Relaxed surfaces of Ti6C5 (P3112)

Miller indices refer to the conventional cell with roughly a = 5.3 Å, c = 15.0 Å. A slab's termination, or an adsorbate's site, needn't be the most stable one. Unless it was free, the lattice is the bulk crystal's, which may come from another functional.

A (2-1-14) slab (75 C and 90 Ti atoms), relaxed in r2SCAN:
165
Lattice="9.1955 0 0 0 18.3891 0 0 0 23.596" pbc="T T F"
C 8.68 0.502 7.427
C 2.536 3.568 7.421
C 5.632 3.564 7.417
C 8.698 6.638 7.428
C 5.636 6.653 7.449
C 2.58 9.7 7.414
C 8.676 9.696 7.413
C 5.611 12.767 7.416
C 2.528 15.829 7.416
C 5.632 15.83 7.422
C 2.552 0.521 7.456
C 5.611 0.522 7.461
Ti 4.084 2.06 7.471
Ti 7.056 5.182 7.53
C 2.541 6.659 7.475
Ti 1.024 8.213 7.474
Ti 7.252 11.312 7.528
C 2.573 12.791 7.471
C 8.673 12.784 7.451
Ti 4.087 14.351 7.454
Ti 1.108 17.441 7.526
Ti 7.055 17.442 7.529
Ti 1.129 1.989 7.567
Ti 7.036 1.987 7.573
Ti 4.085 5.059 7.571
Ti 1.105 5.224 7.568
Ti 3.979 8.097 7.558
Ti 7.281 8.113 7.565
Ti 1.03 11.193 7.569
Ti 4.011 11.357 7.562
Ti 1.131 14.227 7.561
Ti 7.03 14.243 7.56
Ti 4.081 17.373 7.597
Ti 8.681 0.502 9.524
C 1.033 2.045 9.615
C 7.134 2.045 9.619
Ti 2.493 3.623 9.626
C 1.029 5.126 9.621
C 4.095 5.093 9.635
C 7.149 5.111 9.622
Ti 5.617 6.669 9.56
C 4.08 8.176 9.609
C 7.181 8.172 9.616
Ti 2.623 9.751 9.619
Ti 8.63 9.791 9.65
C 1.019 11.225 9.633
C 7.161 11.242 9.617
C 4.085 11.258 9.616
Ti 8.689 12.803 9.558
C 1.034 14.305 9.608
C 7.127 14.301 9.61
Ti 2.486 15.885 9.617
Ti 5.675 15.882 9.619
C 1.017 17.37 9.613
C 4.082 17.363 9.632
C 7.147 17.37 9.616
Ti 2.482 0.461 9.687
Ti 5.682 0.458 9.688
Ti 8.681 3.535 9.711
Ti 5.679 3.664 9.653
Ti 2.646 6.589 9.684
Ti 8.614 6.562 9.659
Ti 5.629 9.669 9.71
Ti 2.468 12.718 9.682
Ti 5.695 12.693 9.657
Ti 8.678 15.838 9.733
Ti 1.035 5.138 11.713
Ti 4.08 11.268 11.706
Ti 4.081 17.36 11.701
C 2.544 0.506 11.799
C 5.624 0.51 11.807
Ti 1.097 2.126 11.792
Ti 7.068 2.091 11.778
C 2.557 3.572 11.8
C 5.625 3.578 11.8
C 8.685 3.568 11.799
Ti 4.017 5.024 11.804
Ti 7.242 5.057 11.82
C 2.568 6.639 11.798
C 8.683 6.639 11.798
Ti 7.242 8.221 11.776
Ti 4.017 8.254 11.792
C 2.557 9.706 11.796
C 5.625 9.701 11.796
C 8.685 9.71 11.797
Ti 1.097 11.153 11.804
Ti 7.068 11.188 11.818
C 2.544 12.772 11.797
C 5.624 12.768 11.789
Ti 1.094 14.355 11.777
Ti 7.069 14.354 11.773
C 2.545 15.834 11.798
C 5.614 15.834 11.798
C 8.678 15.834 11.798
Ti 1.094 17.313 11.819
Ti 7.069 17.314 11.823
Ti 4.08 2.01 11.89
Ti 1.035 8.141 11.883
Ti 4.081 14.308 11.895
Ti 2.468 0.561 13.914
Ti 5.695 0.586 13.94
Ti 8.63 3.487 13.946
Ti 5.629 3.61 13.886
Ti 2.646 6.689 13.912
Ti 8.614 6.717 13.937
Ti 5.679 9.615 13.943
Ti 8.681 9.743 13.885
Ti 2.482 12.818 13.909
Ti 5.682 12.82 13.908
Ti 8.678 15.83 13.863
Ti 8.689 0.476 14.038
C 4.085 2.021 13.98
C 7.161 2.037 13.979
C 1.019 2.054 13.963
Ti 2.623 3.527 13.977
C 4.08 5.102 13.987
C 7.181 5.107 13.98
Ti 5.617 6.61 14.036
C 1.029 8.153 13.975
C 4.095 8.185 13.961
C 7.149 8.167 13.974
Ti 2.493 9.655 13.97
C 1.033 11.234 13.981
C 7.134 11.234 13.977
C 1.017 14.298 13.983
C 4.082 14.305 13.964
C 7.147 14.297 13.981
Ti 2.486 15.783 13.979
Ti 5.675 15.786 13.977
C 1.034 17.363 13.988
C 7.127 17.366 13.986
Ti 8.681 12.777 14.072
Ti 4.011 1.921 16.034
Ti 1.03 2.085 16.027
Ti 3.979 5.181 16.038
Ti 7.281 5.166 16.031
Ti 1.105 8.055 16.028
Ti 4.085 8.22 16.025
Ti 1.129 11.29 16.029
Ti 7.036 11.291 16.023
Ti 4.081 14.295 15.999
Ti 1.131 17.441 16.035
Ti 7.03 17.425 16.036
C 2.573 0.487 16.125
C 8.673 0.495 16.145
Ti 7.252 1.967 16.068
Ti 1.024 5.065 16.122
C 2.541 6.62 16.121
C 5.636 6.626 16.147
Ti 7.056 8.097 16.066
Ti 4.084 11.219 16.125
C 2.552 12.757 16.14
C 5.611 12.757 16.135
Ti 1.108 14.227 16.07
Ti 7.055 14.226 16.067
Ti 4.087 17.317 16.142
C 5.611 0.511 16.181
C 2.58 3.579 16.182
C 8.676 3.582 16.183
C 8.698 6.641 16.168
C 2.536 9.711 16.175
C 5.632 9.715 16.179
C 8.68 12.776 16.169
C 2.528 15.839 16.18
C 5.632 15.837 16.174

A (2-1-13) slab (75 C and 90 Ti atoms), relaxed in r2SCAN with the first 60 atoms held:
165
Lattice="9.1955 0 0 4.5977 16.9951 0 0 0 26.2767" pbc="T T F"
C 2.561 7.599 11.026
C 8.692 7.599 11.026
Ti 10.225 6.103 11.127
Ti 4.012 5.994 11.231
Ti 7.243 6.039 11.255
C 2.556 4.557 11.42
C 5.621 4.557 11.42
C 8.687 4.557 11.421
Ti 1.101 3.12 11.609
Ti 7.066 3.078 11.587
Ti 4.083 3.008 11.712
C 2.551 1.516 11.813
C 5.616 1.516 11.813
Ti 8.681 16.974 11.891
Ti 5.698 16.949 12.04
Ti 11.663 16.951 12.042
C 7.148 15.474 12.199
C 10.212 15.474 12.199
C 13.279 15.474 12.199
Ti 5.698 14 12.357
Ti 11.663 13.997 12.355
Ti 8.681 13.975 12.506
C 7.149 12.437 12.584
C 10.214 12.437 12.585
Ti 8.681 10.945 12.685
Ti 5.698 10.833 12.789
Ti 11.664 10.875 12.81
C 4.089 9.396 12.977
C 7.154 9.396 12.977
C 10.219 9.396 12.977
Ti 2.645 7.914 13.142
Ti 8.609 7.959 13.167
Ti 5.627 7.85 13.27
C 4.094 6.355 13.371
C 7.159 6.355 13.371
Ti 5.627 4.859 13.472
Ti 2.645 4.795 13.6
Ti 8.609 4.75 13.576
C 1.024 3.313 13.765
C 4.089 3.313 13.766
C 7.154 3.313 13.765
Ti 2.469 1.834 13.932
Ti 5.698 1.877 13.954
Ti 8.681 1.764 14.057
C 1.018 0.272 14.158
C 7.149 0.272 14.158
Ti 13.279 15.73 14.237
Ti 7.065 15.707 14.387
Ti 10.295 15.705 14.385
C 5.615 14.23 14.544
C 8.681 14.23 14.544
C 11.746 14.23 14.544
Ti 7.065 12.753 14.7
Ti 10.295 12.756 14.702
C 5.616 11.193 14.93
C 11.746 11.193 14.929
Ti 4.083 12.731 14.851
Ti 4.083 9.701 15.03
Ti 10.296 9.589 15.134
Ti 7.066 9.631 15.155
Ti 1.051 2.197 7.392
Ti 7.108 2.202 7.397
C 2.407 0.846 7.537
C 5.755 0.848 7.54
C 8.678 0.895 7.461
Ti 5.675 16.389 7.811
Ti 11.685 16.392 7.812
Ti 8.679 16.452 7.816
C 7.145 14.868 7.867
C 10.212 14.87 7.876
Ti 8.683 13.426 8.095
C 10.214 11.848 8.248
Ti 5.728 13.315 8.21
Ti 11.629 13.329 8.207
C 4.075 11.882 8.279
C 7.168 11.883 8.298
Ti 11.847 10.435 8.548
C 4.079 8.828 8.633
C 7.179 8.831 8.631
Ti 5.628 10.332 8.6
Ti 8.609 10.481 8.572
Ti 5.624 7.383 8.879
C 4.096 5.799 9.025
C 10.235 5.838 9.044
Ti 2.678 7.302 8.986
Ti 8.58 7.289 8.987
C 7.138 5.846 9.074
C 1.068 2.788 9.331
C 7.094 2.792 9.335
Ti 2.489 4.408 9.333
Ti 8.687 4.3 9.355
Ti 5.684 4.452 9.362
Ti 8.681 1.206 9.627
Ti 2.478 1.191 9.681
Ti 5.686 1.189 9.68
C 8.68 16.722 9.826
C 5.612 16.703 9.862
C 11.749 16.702 9.861
Ti 7.093 15.231 10.049
Ti 10.265 15.229 10.049
C 5.632 13.666 10.23
C 11.725 13.661 10.234
Ti 13.275 15.197 10.173
Ti 4.092 12.171 10.375
Ti 7.069 12.106 10.498
Ti 10.291 12.079 10.478
C 5.619 10.62 10.641
C 11.758 10.638 10.627
C 8.683 10.655 10.622
Ti 4.032 9.201 10.844
Ti 7.219 9.162 10.822
Ti 10.226 9.093 10.923
C 2.554 8.15 15.333
C 5.621 8.135 15.337
C 8.692 8.172 15.322
Ti 4.015 6.705 15.479
Ti 7.242 6.684 15.459
Ti 10.214 6.62 15.588
C 2.58 5.122 15.727
C 8.677 5.123 15.726
Ti 1.032 3.626 15.817
Ti 4.033 3.511 15.897
Ti 7.212 3.565 15.909
C 2.571 2.075 16.112
C 5.615 2.096 16.101
C 8.681 2.078 16.108
Ti 7.067 0.62 16.24
Ti 1.097 0.646 16.258
Ti 4.091 0.512 16.414
Ti 8.678 14.413 16.548
C 7.138 16.007 16.563
C 10.224 16.005 16.566
Ti 5.746 14.417 16.773
Ti 11.613 14.414 16.777
C 7.19 12.913 16.872
C 10.169 12.911 16.873
Ti 5.745 11.467 16.975
Ti 11.614 11.466 16.971
Ti 8.681 11.425 17.068
C 4.081 12.949 17.082
C 7.124 9.943 17.327
C 10.236 9.945 17.327
Ti 2.465 8.342 17.421
Ti 5.694 8.301 17.391
Ti 8.681 8.455 17.364
C 4.095 6.927 17.705
C 7.136 6.899 17.661
C 10.232 6.9 17.684
Ti 2.676 5.439 17.753
Ti 5.621 5.368 17.848
Ti 8.578 5.467 17.753
Ti 8.61 2.334 18.144
Ti 5.625 2.419 18.138
C 4.08 3.912 18.103
C 7.174 3.917 18.102
Ti 2.662 2.315 18.189
C 7.157 0.922 18.443
C 4.075 0.83 18.499
C 1.031 0.946 18.49
Ti 6.967 16.446 18.563
Ti 10.397 16.459 18.559
Ti 13.285 16.477 18.59
C 5.499 14.996 18.822
C 11.859 15 18.83
Ti 4.081 13.679 18.996

A (2-1-13) slab (75 C and 90 Ti atoms), relaxed in r2SCAN with the first 60 atoms held:
165
Lattice="9.1955 0 0 4.5977 16.9951 0 0 0 26.3219" pbc="T T F"
Ti 7.065 12.753 11.125
Ti 10.295 12.756 11.127
Ti 4.083 12.731 11.276
C 5.616 11.193 11.355
C 11.746 11.193 11.354
Ti 4.083 9.701 11.455
Ti 7.066 9.631 11.58
Ti 10.296 9.589 11.559
C 2.556 8.152 11.747
C 5.621 8.152 11.747
C 8.687 8.153 11.747
Ti 4.012 6.715 11.937
Ti 7.243 6.671 11.912
Ti 10.225 6.607 12.04
C 2.561 5.111 12.141
C 8.692 5.111 12.141
Ti 1.029 3.615 12.242
Ti 4.012 3.506 12.346
Ti 7.243 3.551 12.37
C 2.556 2.069 12.535
C 5.621 2.069 12.535
C 8.687 2.069 12.536
Ti 1.101 0.633 12.724
Ti 7.066 0.59 12.702
Ti 4.083 0.52 12.827
C 7.149 16.023 12.928
C 10.214 16.024 12.928
Ti 8.681 14.486 13.007
Ti 5.698 14.461 13.155
Ti 11.663 14.464 13.157
C 4.083 12.986 13.314
C 7.148 12.986 13.314
C 10.212 12.986 13.314
Ti 5.698 11.512 13.472
Ti 11.663 11.509 13.47
Ti 8.681 11.487 13.621
C 7.149 9.949 13.699
C 10.214 9.949 13.7
Ti 8.681 8.457 13.8
Ti 5.698 8.345 13.904
Ti 2.469 8.387 13.925
C 4.089 6.909 14.092
C 7.154 6.908 14.092
C 10.219 6.908 14.093
Ti 2.645 5.427 14.257
Ti 8.609 5.471 14.282
Ti 5.627 5.363 14.385
C 4.094 3.867 14.486
C 7.159 3.867 14.486
Ti 5.627 2.371 14.587
Ti 2.645 2.307 14.715
Ti 8.609 2.262 14.691
C 1.024 0.826 14.88
C 4.089 0.825 14.881
C 7.154 0.826 14.88
Ti 7.066 16.342 15.047
Ti 10.296 16.384 15.069
Ti 13.279 16.272 15.172
C 5.616 14.78 15.273
C 11.746 14.78 15.273
Ti 10.224 8.672 7.289
C 2.446 7.365 7.458
C 8.81 7.373 7.474
Ti 3.91 5.911 7.734
Ti 7.34 5.935 7.743
Ti 10.216 5.892 7.714
C 8.676 4.434 7.816
C 5.635 4.55 7.801
C 2.553 4.457 7.858
Ti 7.046 3.068 8.111
C 2.541 1.466 8.203
C 5.629 1.472 8.197
Ti 1.1 3.046 8.158
Ti 4.085 2.956 8.163
Ti 8.684 16.987 8.449
Ti 5.726 16.937 8.55
Ti 11.64 16.948 8.55
C 7.152 15.472 8.617
C 10.215 15.479 8.619
C 13.28 15.456 8.591
Ti 5.704 14.036 8.87
Ti 8.683 13.986 8.946
Ti 11.665 14.043 8.873
C 7.129 12.438 8.954
C 10.239 12.437 8.96
C 10.222 9.407 9.225
Ti 8.664 11.005 9.21
Ti 5.713 10.885 9.313
Ti 11.663 10.918 9.316
C 4.118 9.476 9.392
C 7.135 9.463 9.413
Ti 2.694 7.966 9.512
Ti 8.563 7.999 9.546
C 4.083 6.37 9.728
C 7.172 6.371 9.739
Ti 5.629 7.918 9.723
Ti 5.617 4.87 9.891
Ti 8.613 4.737 10.041
Ti 2.645 4.765 10.06
C 1.029 3.304 10.193
C 4.097 3.288 10.2
C 7.138 3.31 10.19
Ti 2.5 1.821 10.395
Ti 5.679 1.878 10.406
Ti 8.68 1.754 10.483
C 1.032 0.263 10.575
C 7.135 0.268 10.571
Ti 13.28 15.726 10.679
Ti 7.081 15.701 10.839
Ti 10.281 15.702 10.838
C 5.612 14.231 10.952
C 8.682 14.222 10.966
C 11.751 14.235 10.954
Ti 4.08 13.243 15.356
Ti 7.083 13.214 15.476
Ti 10.273 13.223 15.474
C 5.614 11.742 15.669
C 11.743 11.747 15.667
C 8.677 11.754 15.655
Ti 7.073 10.271 15.789
Ti 10.278 10.279 15.783
Ti 4.08 10.251 15.947
C 2.538 8.719 16.046
Ti 4.08 7.225 16.144
C 5.627 8.71 16.056
Ti 7.083 7.144 16.245
Ti 10.27 7.123 16.2
C 2.541 5.682 16.423
C 8.699 5.695 16.416
C 5.63 5.636 16.476
Ti 4.017 4.234 16.63
Ti 7.256 4.192 16.606
Ti 10.222 4.142 16.658
Ti 4.03 0.933 16.94
Ti 1.032 1.079 16.94
Ti 7.226 0.976 16.969
C 2.63 2.601 16.979
C 8.65 2.596 16.974
C 7.172 16.535 17.229
Ti 5.724 15.091 17.309
Ti 11.632 15.078 17.313
C 13.271 16.539 17.252
C 10.215 16.586 17.28
Ti 8.681 14.993 17.436
Ti 5.697 11.945 17.748
Ti 11.653 11.949 17.743
Ti 8.675 12.003 17.675
C 7.123 13.549 17.661
C 10.228 13.551 17.654
C 4.076 10.525 18.031
C 7.137 10.503 18.007
C 10.199 10.515 18.003
Ti 5.712 9.027 18.081
Ti 11.629 9.059 18.069
Ti 8.665 9.011 18.17
Ti 8.7 6.073 18.447
C 7.115 7.495 18.428
C 10.216 7.549 18.411
Ti 5.73 5.796 18.526
Ti 2.461 6.007 18.475
C 7.286 4.52 18.737
C 10.238 4.491 18.818
C 3.95 4.613 18.78
Ti 2.641 3.219 18.912
Ti 8.663 3.21 18.911

A (10-12) slab (45 C and 54 Ti atoms), relaxed in r2SCAN with the first 39 atoms held:
99
Lattice="5.309 0 0 0 17.606 0 0 0 26.4419" pbc="T T F"
Ti 3.486 1.126 11.203
Ti 0.79 9.853 11.239
Ti 1.721 12.867 11.19
Ti 4.479 3.938 11.322
Ti 0.103 6.949 11.271
Ti 2.552 15.719 11.25
C 0 2.13 11.915
C 0.891 5.065 11.914
C 1.774 8.002 11.909
C 3.536 13.871 11.909
Ti 1.823 3.221 12.486
Ti 0.974 0.323 12.604
Ti 2.614 6.108 12.649
Ti 3.587 8.969 12.592
Ti 4.519 12.026 12.57
Ti 0.041 14.873 12.626
C 2.655 1.33 13.221
C 3.545 4.265 13.221
C 4.428 7.202 13.216
C 0 10.139 13.212
C 0.882 13.07 13.216
C 1.764 16.002 13.221
Ti 4.335 2.337 13.838
Ti 5.268 5.435 13.841
Ti 0.933 8.298 13.784
Ti 2.696 14.118 13.767
Ti 1.722 11.223 13.972
Ti 3.485 17.042 13.956
C 0 0.53 14.528
C 1.773 6.401 14.523
C 2.655 9.338 14.519
C 3.535 12.27 14.523
C 4.419 15.202 14.528
Ti 4.376 10.466 15.111
Ti 0.831 16.331 15.123
Ti 1.824 1.536 15.242
Ti 2.757 4.548 15.192
Ti 3.445 7.452 15.16
Ti 5.206 13.317 15.171
Ti 2.032 6.299 7.529
Ti 2.927 9.269 7.462
C 3.622 7.442 7.945
C 4.515 10.253 7.972
C 2.835 4.632 8.06
C 1.198 16.191 8.052
Ti 0.01 8.481 8.743
Ti 1.917 14.481 8.712
Ti 3.644 2.818 8.768
Ti 4.458 5.622 8.781
Ti 0.921 11.344 8.772
Ti 2.735 17.216 8.754
C 4.373 0.877 9.239
C 0.969 6.621 9.229
C 1.832 9.612 9.222
C 2.593 12.562 9.241
C 5.285 3.726 9.325
C 3.546 15.468 9.333
Ti 0.095 16.519 9.651
Ti 3.598 10.712 9.797
Ti 1.672 4.712 9.908
Ti 2.651 7.831 9.983
Ti 0.771 1.849 10.051
Ti 4.336 13.648 10.073
C 0.005 11.741 10.542
C 1.767 0.003 10.56
C 2.648 2.937 10.571
C 4.444 8.796 10.604
C 0.878 14.683 10.561
C 4.419 5.603 15.825
C 0.862 11.478 15.829
C 3.546 2.659 15.892
C 2.668 17.321 15.874
Ti 4.551 0.798 16.397
Ti 0.903 6.577 16.454
Ti 1.85 9.627 16.451
Ti 2.676 12.466 16.488
Ti 3.651 15.548 16.533
Ti 5.269 3.684 16.637
C 0.04 16.535 17.123
C 0.973 1.802 17.217
C 1.73 4.787 17.212
C 2.612 7.754 17.153
C 3.513 10.668 17.175
C 4.367 13.628 17.223
Ti 2.637 3.05 17.664
Ti 3.556 5.914 17.686
Ti 0.026 11.721 17.677
Ti 0.862 14.634 17.672
Ti 1.69 17.443 17.676
Ti 4.37 8.824 17.874
C 2.483 15.63 18.39
C 4.362 4.137 18.454
C 5.275 6.964 18.505
C 0.859 9.871 18.465
C 1.734 12.784 18.487
Ti 1.644 8.067 18.889
Ti 2.496 10.932 18.946
Ti 3.295 13.959 18.914
Ti 0.637 5.135 18.973

A (11-21) slab (60 C and 72 Ti atoms), relaxed in r2SCAN with the first 57 atoms held:
132
Lattice="9.1955 0 0 -4.5977 15.2467 0 0 0 26.7439" pbc="T T F"
Ti 1.101 14.415 11.226
Ti -2.129 14.461 11.217
C -0.508 8.163 11.395
C 2.556 8.163 11.394
C 5.621 8.163 11.394
Ti 1.1 1.861 11.552
Ti 7.065 1.858 11.552
Ti 4.083 1.933 11.684
C -2.037 10.781 11.827
C 4.094 10.781 11.827
Ti -0.514 4.382 11.969
Ti 2.467 4.457 12.102
Ti 5.698 4.453 12.102
C -3.574 13.398 12.259
C -0.508 13.398 12.258
C 2.556 13.398 12.259
Ti -2.129 7.1 12.436
Ti 1.101 7.147 12.427
Ti 4.083 7.122 12.578
C 2.551 0.769 12.692
C 5.616 0.769 12.693
Ti 5.627 9.664 12.827
Ti -0.586 9.642 12.975
Ti 2.645 9.692 12.967
C 1.017 3.388 13.134
C 4.083 3.388 13.134
C 7.148 3.388 13.134
Ti -1.953 12.332 13.301
Ti 4.012 12.382 13.292
Ti 1.029 12.36 13.441
C 2.551 6.008 13.575
C 5.616 6.008 13.575
Ti -0.514 14.902 13.69
Ti -3.497 14.877 13.84
Ti 2.469 14.924 13.831
C -2.042 8.625 14.008
C 1.024 8.625 14.008
C 4.089 8.625 14.009
Ti 2.467 2.32 14.166
Ti 5.698 2.323 14.166
Ti -0.514 2.395 14.298
C -0.504 11.243 14.441
C 2.561 11.243 14.441
Ti 4.083 4.844 14.583
Ti 1.1 4.915 14.716
Ti 7.065 4.919 14.716
C -2.042 13.86 14.873
C 1.024 13.86 14.873
C 4.089 13.86 14.872
Ti 5.698 7.609 15.041
Ti 2.469 7.562 15.05
Ti -0.514 7.584 15.192
C 1.018 1.231 15.307
C 7.149 1.231 15.306
Ti 1.029 10.126 15.441
Ti 4.012 10.104 15.589
Ti -1.953 10.154 15.581
Ti 4.058 5.938 7.551
Ti -0.501 8.775 7.919
Ti 2.507 8.784 7.904
Ti 1.04 11.286 8.36
C 2.653 4.967 8.463
C 5.501 5.035 8.464
C 3.983 7.64 8.674
C -1.896 7.813 8.844
C 0.993 7.756 8.778
Ti -3.586 13.971 8.781
Ti 2.603 14.007 8.772
Ti 8.681 1.241 9.209
C -0.468 10.329 9.211
C 2.541 10.259 9.217
Ti 6.948 4.054 9.546
Ti 1.21 4.01 9.551
Ti 4.085 3.951 9.561
C 1.11 12.913 9.562
Ti 5.766 6.773 9.71
C -2.186 13.015 9.711
C 4.111 12.969 9.653
Ti 2.425 6.624 9.802
Ti -0.502 6.718 9.981
C 0.989 0.272 10.069
C 7.169 0.253 10.073
C -0.522 2.898 10.364
Ti 3.978 9.135 10.379
Ti -1.911 9.24 10.387
Ti 1.031 9.206 10.36
C 2.575 2.936 10.542
C 5.601 2.946 10.537
Ti -0.659 11.979 10.603
Ti 2.689 11.854 10.684
C 1.013 5.523 10.914
C 7.125 5.548 10.897
Ti -3.588 11.947 10.867
Ti 4.079 14.436 11.227
C 2.558 3.854 15.725
C 5.617 3.85 15.727
C -0.514 3.847 15.795
Ti -3.565 12.82 15.904
Ti 2.684 12.795 15.879
Ti -0.622 12.882 15.889
Ti 8.699 0.071 16.264
C 1.054 6.501 16.294
C 7.126 6.504 16.282
Ti 5.775 0.032 16.536
Ti 2.428 0.161 16.459
C 2.435 9.075 16.559
C -0.488 9.061 16.674
C 5.707 9.127 16.719
Ti 1.141 2.8 16.76
Ti 4.092 2.837 16.767
Ti 7.031 2.78 16.756
C 4.129 11.717 17.05
C -2.065 11.764 17.05
Ti 2.521 5.283 17.221
Ti 5.662 5.282 17.225
Ti -0.504 5.205 17.292
C 2.703 14.237 17.411
Ti -2.026 8.051 17.537
Ti 1.077 8.121 17.515
C -3.601 14.283 17.483
C -0.602 14.356 17.576
C 2.592 1.749 17.919
C 5.587 1.709 17.936
Ti 5.622 10.753 17.913
C 1.171 4.273 18.307
C 7.007 4.267 18.305
Ti 4.093 13.275 18.339
C 4.092 4.349 18.359
Ti -2.094 13.243 18.359
Ti 4.077 0.751 18.782
Ti 2.578 3.279 19.221
Ti 5.605 3.27 19.22

A (2-1-12) slab (75 C and 90 Ti atoms), relaxed in r2SCAN with the first 61 atoms held:
165
Lattice="9.1955 0 0 0 15.9249 0 0 0 27.1487" pbc="T T F"
Ti 8.681 2.027 11.392
Ti 2.467 2.027 11.544
Ti 5.698 2.024 11.543
Ti 4.012 10.109 11.478
Ti 7.243 10.061 11.461
Ti 1.029 10.016 11.596
C 1.017 0.589 11.917
C 4.083 0.589 11.917
C 7.148 0.589 11.917
C 2.561 8.552 11.917
C 8.692 8.552 11.917
Ti 1.029 7.087 12.237
Ti 2.467 15.076 12.289
Ti 5.698 15.079 12.291
Ti 4.012 6.995 12.355
Ti 7.243 7.043 12.373
Ti 8.681 15.076 12.441
C 1.018 13.567 12.746
C 7.149 13.567 12.745
C 2.556 5.601 12.754
C 5.621 5.601 12.754
C 8.687 5.601 12.755
Ti 7.066 4.163 13.137
Ti 8.681 12.106 13.065
Ti 1.101 4.208 13.152
Ti 5.698 12.01 13.184
Ti 2.469 12.055 13.199
Ti 4.083 4.112 13.271
C 2.551 2.651 13.591
C 5.616 2.652 13.59
C 1.024 10.617 13.582
C 4.089 10.617 13.581
C 7.154 10.617 13.582
Ti 4.083 1.142 13.895
Ti 1.1 1.139 14.045
Ti 7.065 1.142 14.047
Ti 2.645 9.176 13.963
Ti 8.609 9.224 13.981
Ti 5.627 9.131 14.099
C 4.094 7.667 14.419
C 7.159 7.667 14.419
C 2.55 15.629 14.419
C 5.615 15.629 14.419
C 8.681 15.629 14.419
Ti 5.627 6.202 14.74
Ti 1.1 14.194 14.793
Ti 7.065 14.191 14.792
Ti 8.609 6.11 14.858
Ti 2.645 6.158 14.875
Ti 4.083 14.191 14.944
C 2.551 12.682 15.248
C 5.616 12.682 15.248
C 1.024 4.716 15.257
C 4.089 4.716 15.258
C 7.154 4.716 15.257
Ti 2.469 3.278 15.64
Ti 4.083 11.221 15.567
Ti 5.698 3.323 15.655
Ti 1.101 11.125 15.686
Ti 7.066 11.17 15.702
Ti 8.681 3.227 15.774
Ti 8.677 0.52 7.435
Ti 4.07 8.569 7.449
Ti 7.232 8.556 7.449
C 5.642 7.31 7.72
C 8.548 7.202 7.777
C 2.687 7.301 7.801
C 0.906 15.166 7.783
C 7.258 15.158 7.781
Ti 1.132 6.068 8.198
Ti 8.689 13.741 8.226
Ti 4.104 5.815 8.315
Ti 7.067 5.864 8.278
Ti 2.373 13.783 8.265
Ti 5.798 13.766 8.27
C 2.514 4.422 8.538
C 1.031 12.299 8.549
C 4.075 12.422 8.523
C 5.619 4.368 8.566
C 7.162 12.34 8.589
Ti 4.07 2.968 9.031
Ti 7.011 2.947 9.12
Ti 1.139 2.977 9.103
Ti 5.627 10.925 9.085
Ti 2.636 11.024 9.06
Ti 8.641 11.013 9.102
C 8.677 1.487 9.23
C 4.053 9.435 9.283
C 7.22 9.421 9.286
C 2.582 1.55 9.425
C 5.563 1.539 9.426
Ti 1.14 0.087 9.744
Ti 7.018 0.084 9.742
Ti 5.626 7.959 9.815
Ti 2.655 7.926 9.87
Ti 8.615 7.873 9.855
Ti 4.077 0.114 9.961
C 1.034 6.516 10.21
C 2.538 14.475 10.183
C 5.629 14.473 10.182
C 4.102 6.468 10.277
C 7.141 6.474 10.269
Ti 4.09 13.017 10.555
Ti 2.488 5.063 10.66
Ti 5.672 5.089 10.7
Ti 1.097 12.915 10.727
Ti 7.065 12.932 10.736
Ti 8.678 4.996 10.776
C 1.028 3.537 11.07
C 7.142 3.529 11.081
C 2.572 11.517 11.076
C 5.616 11.491 11.073
C 8.685 11.515 11.077
C 1.034 1.76 16.093
C 7.126 1.774 16.108
C 2.54 9.717 16.086
C 5.624 9.719 16.086
C 8.695 9.741 16.09
Ti 8.68 0.263 16.382
Ti 4.015 8.319 16.437
Ti 7.246 8.299 16.43
Ti 2.497 0.245 16.509
Ti 5.663 0.251 16.51
Ti 1.02 8.217 16.605
C 1.014 14.748 16.911
C 7.151 14.752 16.91
C 2.573 6.758 16.978
C 8.677 6.761 16.986
C 4.083 14.732 16.95
Ti 1.031 5.241 17.226
Ti 2.481 13.309 17.306
Ti 5.686 13.316 17.304
Ti 3.968 5.182 17.405
Ti 7.286 5.22 17.432
Ti 8.68 13.307 17.359
C 2.531 3.767 17.752
C 8.715 3.751 17.776
C 5.622 3.845 17.918
C 1.066 11.797 17.878
C 7.105 11.801 17.866
Ti 7.061 2.345 18.065
Ti 1.119 2.375 18.057
Ti 2.478 10.208 18.101
Ti 5.669 10.22 18.062
Ti 8.687 10.313 18.079
Ti 4.065 2.27 18.167
C 2.552 0.906 18.631
C 5.614 0.907 18.63
C 1.038 8.813 18.64
C 4.08 8.934 18.609
C 7.147 8.895 18.572
Ti 2.737 7.447 18.894
Ti 5.616 7.499 18.929
Ti 8.509 7.472 18.899
Ti 1.077 15.349 18.898
Ti 4.083 15.277 18.907
Ti 7.092 15.345 18.895
C 4.206 6.077 19.382
C 7.044 6.088 19.394
C 5.757 13.95 19.382
C 2.407 13.953 19.384
C 8.679 13.926 19.465
Ti 5.624 4.817 19.738
Ti 1.047 12.642 19.717
Ti 7.115 12.637 19.712
